Relaxed structures: R3c BaB2O4(11-20) on R-3m Sb2Te2Se(0001)

1 cell of BaB2O4(11-20) on 6 of Sb2Te2Se(0001), with [1-10-1] along [1-210]; the film is strained by +1.2% and +0.5% in the plane and −0.4% along its normal. The learned potential PET-MAD placed the film on the substrate, for up to three pairs of terminations. DFT then relaxed up to 6 Å on each side of the interface, with the rest of the substrate held and the rest of the film rigid, and the same atoms of each slab alone.

The interface (36 B, 18 Ba, 72 O, 36 Sb, 18 Se and 36 Te atoms), relaxed in r2SCAN+rVV10:
216
Lattice="-8.3982 0 0 2.0995 -10.9095 0 0 0 60.48" pbc="T T F"
Te -4.194 -7.274 6.564
Te 0.005 -7.274 6.564
Te -6.294 -3.638 6.564
Te -2.095 -3.638 6.564
Te -8.393 -0.001 6.564
Te -4.194 -0.001 6.564
Sb -4.195 -9.696 8.288
Sb 0.004 -9.696 8.288
Sb -6.295 -6.059 8.288
Sb -2.096 -6.059 8.288
Sb -4.195 -2.423 8.288
Sb 0.004 -2.423 8.288
Se -6.293 -8.483 10.085
Se -2.094 -8.483 10.085
Se -4.193 -4.846 10.085
Se 0.006 -4.846 10.085
Se -6.293 -1.21 10.085
Se -2.094 -1.21 10.085
Sb -4.199 -7.273 11.878
Sb 0 -7.273 11.878
Sb -6.299 -3.636 11.878
Sb -2.099 -3.636 11.878
Sb -4.199 0 11.878
Sb 0 0 11.878
Te -4.199 -9.697 13.613
Te 0 -9.697 13.613
Te -6.299 -6.061 13.613
Te -2.099 -6.061 13.613
Te -4.199 -2.424 13.613
Te 0 -2.424 13.613
Te -6.299 -8.485 16.722
Te -2.099 -8.485 16.722
Te -4.199 -4.849 16.722
Te 0 -4.849 16.722
Te -6.299 -1.212 16.722
Te -2.099 -1.212 16.722
Sb -4.199 -7.273 18.456
Sb 0 -7.273 18.456
Sb -6.299 -3.636 18.456
Sb -2.099 -3.636 18.456
Sb -4.199 0 18.456
Sb 0 0 18.456
Se -4.199 -9.697 20.237
Se 0 -9.697 20.237
Se -6.299 -6.061 20.237
Se -2.099 -6.061 20.237
Se -4.199 -2.424 20.237
Se 0 -2.424 20.237
Sb -6.299 -8.485 22.019
Sb -2.099 -8.485 22.019
Sb -4.199 -4.849 22.019
Sb 0 -4.849 22.019
Sb -6.299 -1.212 22.019
Sb -2.099 -1.212 22.019
Te -4.199 -7.273 23.753
Te 0 -7.273 23.753
Te -6.299 -3.636 23.753
Te -2.099 -3.636 23.753
Te -4.199 0 23.753
Te 0 0 23.753
Te -4.199 -9.697 26.862
Te 0 -9.697 26.862
Te -6.299 -6.061 26.862
Te -2.099 -6.061 26.862
Te -4.199 -2.424 26.862
Te 0 -2.424 26.862
Sb -6.299 -8.485 28.596
Sb -2.099 -8.485 28.596
Sb -4.199 -4.849 28.596
Sb 0 -4.849 28.596
Sb -6.299 -1.212 28.596
Sb -2.099 -1.212 28.596
Se -2.135 -10.888 30.372
Se -4.135 -7.297 30.361
Se -0.028 -7.251 30.368
Se -6.33 -3.625 30.361
Se -2.092 -3.641 30.396
Se -8.377 -0.02 30.394
Sb -4.219 -9.71 32.138
Sb -0.09 -9.632 32.142
Sb -4.245 -2.408 32.126
Sb -2.091 -6.063 32.181
Sb -6.424 -6.008 32.173
Sb 0.047 -2.465 32.167
Te -4.244 -4.851 33.828
Te -2.117 -1.186 33.784
Te -6.339 -8.455 33.86
Te -2.149 -8.456 33.936
Te -6.303 -1.206 33.934
Te -0.005 -4.86 34.015
O -1.596 -4.347 36.089
O -3.591 -6.879 36.373
Ba -3.638 -2.74 36.676
Ba -0.138 -9.797 36.826
O -1.321 -1.264 36.868
Ba -6.024 -6.221 37.09
O -6.177 -8.854 37.265
B -1.332 -4.673 37.326
O -4.157 -10.181 37.417
O -7.63 -2.332 37.468
B -3.166 -7.232 37.551
O -4.204 -0.483 37.724
O -0.205 -5.363 37.812
B -0.453 -1.717 37.753
B -5.285 -9.559 37.948
O -1.997 -7.971 37.852
B -3.224 -10.852 38.199
O -5.719 -3.621 38.159
O -2.245 -4.247 38.338
B -6.824 -2.923 38.435
O -3.954 -6.865 38.697
B -1.646 -8.395 39.146
O -0.784 -1.595 39.125
B 0.05 -5.569 39.184
O -5.453 -9.696 39.342
O -0.582 -9.16 39.35
O -7.206 -6.12 39.573
O -5.541 -0.011 39.597
B -2.065 -4.408 39.708
O -7.239 -2.785 39.791
B -3.685 -7.254 40.004
O -0.929 -5.148 40.093
B -4.513 -10.263 40.213
O -2.491 -7.99 40.183
B -0.024 -2.123 40.179
O -2.875 -3.878 40.608
Ba -3.056 -1 40.551
O -4.464 -6.98 41.034
Ba -5.412 -4.462 41.005
Ba 1.381 -8.352 41.06
O -0.459 -1.998 41.42
O -4.662 -10.121 41.52
O -0.464 -10.121 42.349
O -4.661 -1.997 42.448
Ba -2.804 -8.45 42.792
Ba -1.181 -4.529 42.844
O -0.135 -7.032 42.945
O -7.057 -3.893 43.253
Ba -7.202 -1.061 43.302
B -0.273 -10.326 43.638
O -5.124 -5.152 43.704
B -4.231 -2.177 43.681
O -6.57 -8.067 43.76
B 0.607 -7.39 43.972
O -3.037 -2.837 44.001
O -3.033 -6.211 44.141
B -6.26 -4.451 44.141
O -1.266 -0.091 44.164
O -1.194 -9.83 44.583
O -4.663 -9.265 44.566
B -4.153 -5.666 44.566
B -5.756 -8.567 44.784
O -4.981 -1.709 44.79
O 0.272 -7.163 45.319
B -2.607 -3.109 45.322
O -6.442 -4.378 45.527
O -1.515 -3.808 45.54
B -1.005 -0.21 45.545
O -4.413 -5.543 45.946
B -1.013 -9.905 45.969
O 0.115 -0.753 45.97
O -6.185 -8.291 46.104
B -4.641 -1.935 46.135
O -3.418 -2.609 46.347
O 0.123 -10.607 46.406
B 1.021 -7.63 46.427
B -5.521 -4.871 46.472
Ba -1.95 -6.52 46.805
O -1.809 -9.348 46.857
O -5.383 -1.582 47.163
Ba -4.33 -9.989 47.262
Ba 0.346 -2.997 47.313
O 0.591 -7.453 47.661
O -5.711 -4.666 47.761
O -1.514 -4.666 48.59
O -3.611 -7.452 48.689
Ba -3.858 -2.875 49.027
O -1.361 -1.518 48.97
Ba -0.155 -9.874 49.085
O -6.006 -9.335 49.436
Ba -6.209 -6.465 49.546
B -3.169 -7.529 49.935
B -1.341 -4.768 49.899
O -7.814 -2.508 49.897
O -4.074 -10.616 49.958
B -0.578 -1.717 50.01
B -5.18 -9.827 50.342
O -1.999 -8.204 50.339
O -4.015 -0.612 50.449
O -0.286 -5.454 50.52
O -2.242 -4.138 50.777
O -5.865 -3.547 50.773
B -5.148 -0.048 50.846
B -6.931 -2.775 50.942
O -3.908 -6.935 50.976
O -0.798 -1.164 51.266
O -5.295 -9.568 51.7
B -1.542 -8.246 51.693
B -0.026 -5.345 51.911
O -0.445 -8.942 51.993
O -3.244 -10.67 52.204
B -2.061 -3.994 52.173
O -7.245 -2.22 52.195
B -3.559 -7 52.355
O 1.087 -5.899 52.389
B 0.011 -1.414 52.434
O -2.305 -7.551 52.624
B -4.343 -9.947 52.716
O -0.911 -4.597 52.681
O -2.958 -3.303 52.866
Ba -2.862 -0.631 52.914
O -4.429 -6.535 53.236
Ba -5.389 -4.204 53.194
Ba -6.628 -8.204 53.471
O -0.396 -0.92 53.564
O -4.525 -9.556 53.93

The strained slab of R3c BaB2O4(11-20) alone (36 B, 18 Ba and 72 O atoms), relaxed in r2SCAN+rVV10:
126
Lattice="-8.3982 0 0 2.0995 -10.9095 0 0 0 32" pbc="T T F"
O -1.35 -4.111 7.107
O -3.535 -6.324 7.495
Ba -3.46 -2.75 7.561
O -1.274 -1.083 7.822
Ba -0.128 -9.663 7.856
O -6.096 -8.755 8.183
Ba -6.012 -6.086 8.154
B -1.169 -4.481 8.329
O -4.048 -10.047 8.371
O -7.553 -2.115 8.426
B -3.131 -6.837 8.62
B -0.395 -1.538 8.705
O -4.15 -0.443 8.667
B -5.196 -9.444 8.882
O -1.99 -7.65 8.852
O -0.081 -5.211 8.857
B -3.165 -10.796 9.146
O -5.677 -3.488 9.074
O -2.116 -4.075 9.344
B -6.781 -2.791 9.366
O -3.944 -6.6 9.787
B -1.678 -8.213 10.102
O -0.727 -1.438 10.085
B 0.098 -5.5 10.216
O -5.375 -9.578 10.277
O -0.609 -8.989 10.268
O -3.427 -10.908 10.536
O -7.168 -6.063 10.622
B -2.024 -4.351 10.699
O -7.239 -2.744 10.719
B -3.721 -7.158 11.041
O -2.563 -7.957 11.147
O -0.938 -5.161 11.094
B -0.002 -2.054 11.122
B -4.478 -10.214 11.155
Ba -3.051 -1.008 11.504
O -2.857 -3.852 11.598
Ba 1.399 -8.336 12.034
Ba -5.397 -4.411 11.971
O -4.502 -6.961 12.083
O -0.45 -1.988 12.366
O -4.653 -10.111 12.466
O -0.455 -10.111 13.295
O -4.652 -1.987 13.395
Ba -2.795 -8.44 13.739
Ba -1.172 -4.519 13.791
O -0.126 -7.022 13.891
O -7.048 -3.883 14.2
Ba -7.193 -1.051 14.249
B -0.264 -10.316 14.584
B -4.222 -2.166 14.628
O -6.562 -8.057 14.706
O -5.115 -5.142 14.651
B 0.616 -7.379 14.919
O -3.028 -2.827 14.948
O -3.024 -6.2 15.088
B -6.251 -4.441 15.088
O -1.257 -0.081 15.111
O -1.185 -9.82 15.53
O -4.654 -9.254 15.512
B -4.144 -5.656 15.512
B -5.747 -8.557 15.73
O -4.972 -1.699 15.736
O 0.28 -7.153 16.265
B -2.598 -3.099 16.268
O -6.433 -4.367 16.474
O -1.506 -3.798 16.486
B -0.997 -0.2 16.491
B -1.004 -9.895 16.915
O -4.404 -5.533 16.892
O 0.124 -0.742 16.917
O -6.176 -8.281 17.05
B -4.632 -1.925 17.081
O -3.409 -2.598 17.294
O 0.132 -10.597 17.352
B 1.03 -7.62 17.374
B -5.512 -4.861 17.418
O -1.8 -9.337 17.804
Ba -1.941 -6.51 17.752
O -5.374 -1.572 18.11
Ba -4.321 -9.978 18.209
Ba 0.355 -2.986 18.259
O 0.6 -7.443 18.607
O -5.702 -4.656 18.707
O -1.505 -4.656 19.537
O -3.602 -7.441 19.636
O -1.352 -1.508 19.917
Ba -0.146 -9.864 20.032
Ba -3.849 -2.864 19.973
O -5.997 -9.324 20.382
Ba -6.2 -6.454 20.492
B -1.332 -4.758 20.846
O -7.805 -2.498 20.843
O -4.066 -10.605 20.904
B -3.16 -7.519 20.881
B -0.57 -1.707 20.956
B -5.171 -9.817 21.289
O -1.99 -8.194 21.285
O -4.006 -0.601 21.395
O -0.277 -5.444 21.466
O -2.233 -4.128 21.724
O -5.856 -3.537 21.719
B -5.139 -0.037 21.793
O -3.899 -6.924 21.922
B -6.922 -2.764 21.889
O -0.789 -1.154 22.212
O -5.286 -9.557 22.646
B -1.533 -8.236 22.639
O -0.436 -8.932 22.939
B -0.017 -5.335 22.858
B -2.052 -3.983 23.12
O -7.236 -2.209 23.142
O -3.235 -10.659 23.15
B -3.55 -6.989 23.302
O 1.096 -5.889 23.336
B 0.02 -1.403 23.38
O -2.296 -7.541 23.571
O -0.903 -4.587 23.628
B -4.334 -9.936 23.663
O -2.95 -3.292 23.812
Ba -2.853 -0.621 23.86
Ba -5.38 -4.194 24.141
O -4.42 -6.525 24.183
Ba -6.62 -8.193 24.418
O -0.387 -0.91 24.51
O -4.516 -9.546 24.877
